Relaxed surfaces of TlBC4N4 (I41/a)

Miller indices refer to the conventional cell with roughly a = 7.0 Å, c = 14.5 Å. A slab's termination, or an adsorbate's site, needn't be the most stable one. Unless it was free, the lattice is the bulk crystal's, which may come from another functional.

A (101) slab (4 B, 16 C, 16 N and 4 Tl atoms), relaxed in r2SCAN:
40
Lattice="7.0318 0 0 -3.5159 8.0022 0 0 0 26.0697" pbc="T T F"
N 0.088 3.814 7.169
Tl 5.343 1.577 7.707
C 0.795 4.27 7.959
N 3.026 7.117 8.208
N -0.31 7.643 8.375
C 2.489 6.159 8.56
B 1.773 4.84 9.065
C -0.946 7.776 9.329
C 2.881 3.75 9.386
N 3.687 2.954 9.613
N -0.118 1.973 10.099
C 0.685 1.185 10.36
C 0.963 5.139 10.395
B 1.763 0.061 10.66
C -2.514 6.785 11.206
N 0.378 5.337 11.371
N 3.938 5.886 11.64
C 2.798 0.542 11.762
Tl 5.284 3.32 12.293
N 3.575 0.858 12.556
N -0.059 0.965 13.514
Tl 1.748 6.505 13.776
C 0.718 1.281 14.308
N 3.094 3.939 14.43
N -0.378 4.488 14.699
C 2.514 3.04 14.864
B 1.753 1.762 15.41
C 2.831 0.638 15.71
C -0.963 4.687 15.674
N 0.118 7.853 15.97
N 3.345 6.871 16.457
C 0.946 2.049 16.74
C 4.151 6.076 16.683
B -1.773 4.985 17.005
C 4.543 3.666 17.509
N 0.31 2.182 17.694
N 4.006 2.708 17.861
C -0.795 5.556 18.111
Tl 5.205 0.246 18.362
N -0.088 6.011 18.9

A (101) slab (4 B, 16 C, 16 N and 4 Tl atoms), relaxed in r2SCAN with the first 20 atoms held:
40
Lattice="7.0318 0 0 -3.5159 8.0022 0 0 0 30.0788" pbc="T T F"
N -0.072 4.072 12.363
Tl 5.274 1.614 12.671
C 0.705 4.378 13.16
N 3.114 7.014 13.275
N -0.402 7.509 13.517
C 2.533 6.111 13.698
B 1.758 4.843 14.25
C -0.983 7.729 14.49
C 2.81 3.697 14.552
N 3.588 2.88 14.8
N -0.072 2.032 15.279
C 0.705 1.215 15.527
C 0.983 5.186 15.589
B 1.758 0.07 15.829
C -2.533 6.804 16.381
N 0.402 5.406 16.562
N 3.918 5.901 16.804
C 2.81 0.534 16.919
Tl 5.274 3.298 17.408
N 3.588 0.841 17.716
N 2.906 2.275 7.207
C 2.357 2.639 8.153
N -0.04 5.225 9.2
C 0.679 4.327 9.285
B 1.664 3.102 9.486
C 0.861 1.895 10.139
C 2.792 3.539 10.526
N 0.298 1.015 10.634
Tl -1.804 6.249 11.053
N 3.617 3.842 11.278
N -0.101 1.071 18.801
Tl 1.804 6.666 19.026
N 3.218 3.898 19.445
C 0.724 1.374 19.552
C 2.655 3.018 19.94
B 1.851 1.811 20.593
C 2.837 0.586 20.794
N 0.04 7.69 20.879
C 1.158 2.274 21.925
N 0.61 2.638 22.872

A (001) slab (4 B, 16 C, 16 N and 4 Tl atoms), relaxed in r2SCAN:
40
Lattice="7.0318 0 0 0 7.0318 0 0 0 28.2261" pbc="T T F"
N 5.006 0.086 7.339
N 2.026 3.43 7.339
C 2.684 4.227 7.854
C 4.348 6.321 7.854
B 3.516 5.274 8.702
Tl 0 1.758 8.777
C 4.552 4.472 9.601
C 2.48 6.075 9.601
N 5.338 3.872 10.198
N 1.694 6.675 10.198
N 5.385 0.421 10.839
N 1.647 3.094 10.839
C 4.583 0.993 11.442
C 2.449 2.523 11.442
B 3.516 1.758 12.329
Tl 0 5.274 12.294
C 2.749 0.698 13.223
C 4.283 2.818 13.223
N 4.864 3.602 13.841
N 2.167 6.946 13.841
N 1.348 3.602 14.386
N 5.683 6.946 14.386
C 6.264 0.698 15.003
C 0.767 2.818 15.003
B 0 1.758 15.897
Tl 3.516 5.274 15.932
C 1.067 0.993 16.784
C 5.964 2.523 16.784
N 1.869 0.421 17.387
N 5.163 3.094 17.387
N 1.822 3.872 18.028
N 5.21 6.675 18.028
C 1.036 4.472 18.626
C 5.996 6.075 18.626
Tl 3.516 1.758 19.449
B 0 5.274 19.524
C 6.199 4.227 20.372
C 0.832 6.321 20.372
N 1.49 0.086 20.887
N 5.542 3.43 20.887

A (112) slab (6 B, 24 C, 24 N and 6 Tl atoms), relaxed in r2SCAN:
60
Lattice="8.7405 0 0 0 9.9444 0 0 0 28.0155" pbc="T T F"
N 3.478 8.783 7.221
C 3.584 8.759 8.369
N 7.188 8.827 8.945
N 2.016 1.643 9.176
N 6.735 3.483 9.32
C 7.585 9.844 9.32
C 0.922 1.456 9.488
C 7.318 2.515 9.555
B 8.165 1.232 9.945
B 3.712 8.673 9.935
Tl 3.903 3.574 9.995
Tl 7.967 6.285 9.995
C 4.606 7.418 10.32
C 4.345 0.054 10.538
N 5.219 6.474 10.583
C 2.277 8.45 10.583
N 4.784 1.03 10.973
N 1.235 8.26 11.044
N 1.027 4.201 11.277
C 8.116 1.071 11.524
C 0.948 4.005 12.413
N 8.066 0.941 12.671
N 4.227 3.954 12.822
N 7.765 6.541 13.023
C 4.636 4.91 13.324
C 6.717 6.396 13.486
N 3.828 8.463 13.478
C 4.405 7.49 13.709
Tl 5.288 1.211 14.001
B 0.922 3.756 13.977
B 5.245 6.188 14.038
Tl 0.879 8.733 14.014
C 1.762 2.454 14.307
N 2.339 1.481 14.538
C 8.191 3.549 14.53
C 1.531 5.034 14.691
N 7.143 3.403 14.992
N 1.94 5.99 15.194
N 6.842 9.004 15.344
C 5.219 5.939 15.603
C 6.791 8.873 16.491
N 5.14 5.744 16.738
N 4.932 1.684 16.972
N 1.383 8.914 17.042
C 3.89 1.494 17.432
N 0.948 3.47 17.433
C 1.822 9.891 17.477
C 1.56 2.527 17.696
Tl 6.94 3.659 18.021
Tl 2.264 6.371 18.021
B 2.455 1.272 18.08
B 6.743 8.712 18.071
C 7.589 7.43 18.461
C 5.245 8.489 18.527
C 7.323 0.101 18.696
N 8.173 6.461 18.695
N 4.151 8.301 18.84
N 7.719 1.117 19.071
C 2.583 1.186 19.647
N 2.689 1.161 20.795

A (123) slab (8 B, 32 C, 32 N and 8 Tl atoms), relaxed in r2SCAN with the first 32 atoms held:
80
Lattice="8.7405 0 0 -2.8285 15.467 0 0 0 27.0508" pbc="T T F"
C 4.292 0.496 11.204
C 3.785 14.852 11.297
N 1.252 12.334 11.377
C 1.687 13.385 11.576
B 2.313 14.809 11.882
N 5.111 9.328 11.963
N 6.713 2.425 12.458
B -2.058 12.411 12.539
C -1.432 13.835 12.845
N -0.997 14.886 13.044
C 5.211 12.368 13.124
Tl 2.313 10.013 13.197
C -1.209 11.257 13.217
N 0.871 7.235 13.346
N 4.846 5.28 13.471
C 2.315 15.035 13.451
C 6.681 2.594 13.6
N 4.15 12.349 13.58
N -0.616 10.394 13.704
C 1.464 6.372 13.834
C 3.785 5.261 13.926
Tl 6.683 7.616 13.854
N 1.252 2.744 14.007
C 1.687 3.795 14.205
B 2.313 5.218 14.511
N 2.282 15.205 14.592
N 3.884 8.301 15.088
B 6.683 2.821 15.169
C 7.309 4.244 15.475
N 7.744 5.295 15.673
C 7.532 1.667 15.846
C 5.211 2.777 15.754
N 0.5 5.793 7.283
N 3.452 10.649 8.012
C 0.589 6.099 8.391
N -1.076 9.011 8.356
C 4.154 9.894 8.528
C 6.571 8.941 8.717
Tl 0.707 11.081 8.7
N 4.138 6.293 9
C 4.533 7.375 9.071
B 5.087 8.848 9.26
N -1.92 11.983 9.843
B 0.687 6.441 9.924
C 1.283 7.888 10.181
N 1.67 8.959 10.378
C 1.571 5.332 10.642
C -0.756 6.38 10.587
N 3.668 1.345 10.733
Tl 4.952 4.209 10.66
C 5.1 9.143 10.823
N 4.869 14.925 10.91
C -2.027 12.178 10.975
N 6.94 6.312 11.076
N 2.161 4.48 11.153
Tl 0.838 1.649 11.368
Tl 2.245 0.513 15.683
N -1.906 13.15 15.898
N 2.055 11.317 15.975
N 4.126 2.704 16.141
C 2.282 5.452 16.076
C 3.896 8.486 16.228
N 8.156 0.817 16.318
C -1.316 12.297 16.409
Tl 4.043 13.42 16.391
C 1.011 11.249 16.464
N -1.415 8.671 16.673
C -1.028 9.741 16.869
B -0.432 11.188 17.126
N 2.175 5.647 17.208
B 3.908 8.781 17.791
C 4.463 10.254 17.98
N 4.858 11.336 18.051
C 2.424 8.688 18.333
Tl -0.452 6.549 18.351
C 4.841 7.735 18.523
N 1.331 8.618 18.695
C -0.334 11.53 18.66
N 5.544 6.98 19.039
N -0.245 11.836 19.768
